Relaxed structures from a DFT study of gaseous GaMe2(SiCl3); name: dimethyl(trichlorosilyl)gallium

They can include metastable forms and fragments. An ion may have rearranged or come apart. Learned potentials proposed many of the starting structures.

The neutral form of GaMe2(SiCl3) (2 C, 3 Cl, 1 Ga, 6 H and 1 Si atoms, singlet), relaxed in ωB97X-D3(BJ):
13
pbc="F F F"
Ga -0.154 0.043 -0.264
C 0.473 -1.104 -1.724
H 0.367 -2.165 -1.444
H 1.548 -0.93 -1.898
H -0.067 -0.93 -2.666
C -1.522 1.442 -0.369
H -1.1 2.407 -0.043
H -2.346 1.21 0.326
H -1.936 1.561 -1.381
Cl 1.05 -2.292 2.351
Si 0.907 -0.302 1.863
Cl 2.826 0.438 1.819
Cl -0.045 0.622 3.429

The cation of GaMe2(SiCl3) (2 C, 3 Cl, 1 Ga, 6 H and 1 Si atoms, charge +1, doublet), relaxed in ωB97X-D3(BJ):
13
pbc="F F F"
Ga -0.374 0.009 -0.556
C 0.451 -1.4 -1.579
H 0.152 -2.378 -1.173
H 1.546 -1.314 -1.524
H 0.129 -1.328 -2.629
C -1.532 1.508 -0.2
H -0.949 2.345 0.213
H -2.302 1.218 0.531
H -2.018 1.827 -1.135
Cl 1.713 -2.002 2.065
Si 0.971 -0.179 1.769
Cl 2.269 1.114 0.921
Cl -0.056 0.58 3.297

The anion of GaMe2(SiCl3) (2 C, 3 Cl, 1 Ga, 6 H and 1 Si atoms, charge -1, doublet), relaxed in ωB97X-D3(BJ):
13
pbc="F F F"
Ga -0.731 -0.238 -0.192
C 0.275 -1.332 -1.558
H 0.475 -2.353 -1.194
H 1.244 -0.856 -1.792
H -0.298 -1.41 -2.498
C -0.955 1.706 -0.681
H 0.025 2.157 -0.921
H -1.404 2.285 0.143
H -1.603 1.817 -1.567
Cl 0.65 -2.343 2.666
Si 0.434 -0.384 1.927
Cl 2.417 0.35 2.146
Cl -0.528 0.599 3.519

The neutral form of GaMe(SiCl3) (1 C, 3 Cl, 1 Ga, 3 H and 1 Si atoms, doublet), relaxed in ωB97X-D3(BJ):
9
pbc="F F F"
Ga -1.051 -0.26 -0.608
C -0.064 1.103 -1.653
H -0.581 1.401 -2.565
H 0.922 0.704 -1.908
H 0.084 1.984 -1.021
Cl 2.011 -1.012 1.454
Si -0.042 -1.071 1.438
Cl -0.578 -2.99 1.903
Cl -0.702 0.139 2.961

The cation of GaMe(SiCl3) (1 C, 3 Cl, 1 Ga, 3 H and 1 Si atoms, charge +1, singlet), relaxed in ωB97X-D3(BJ):
9
pbc="F F F"
Ga -0.022 0.142 -0.23
C -0.185 1.135 -1.859
H -1.063 0.795 -2.413
H 0.707 0.986 -2.473
H -0.292 2.2 -1.633
Cl 2.144 -1.401 2.068
Si 0.179 -1.103 1.807
Cl -0.836 -2.803 1.502
Cl -0.633 0.049 3.231

The anion of GaMe(SiCl3) (1 C, 3 Cl, 1 Ga, 3 H and 1 Si atoms, charge -1, singlet), relaxed in ωB97X-D3(BJ):
9
pbc="F F F"
Ga 0.243 0.585 -1.772
C 1.067 -1.083 -0.854
H 0.293 -1.801 -0.555
H 1.619 -0.812 0.054
H 1.759 -1.588 -1.537
Cl -1.953 -0.566 1.494
Si -0.981 1.044 0.498
Cl -2.461 2.557 0.693
Cl 0.415 1.665 1.98
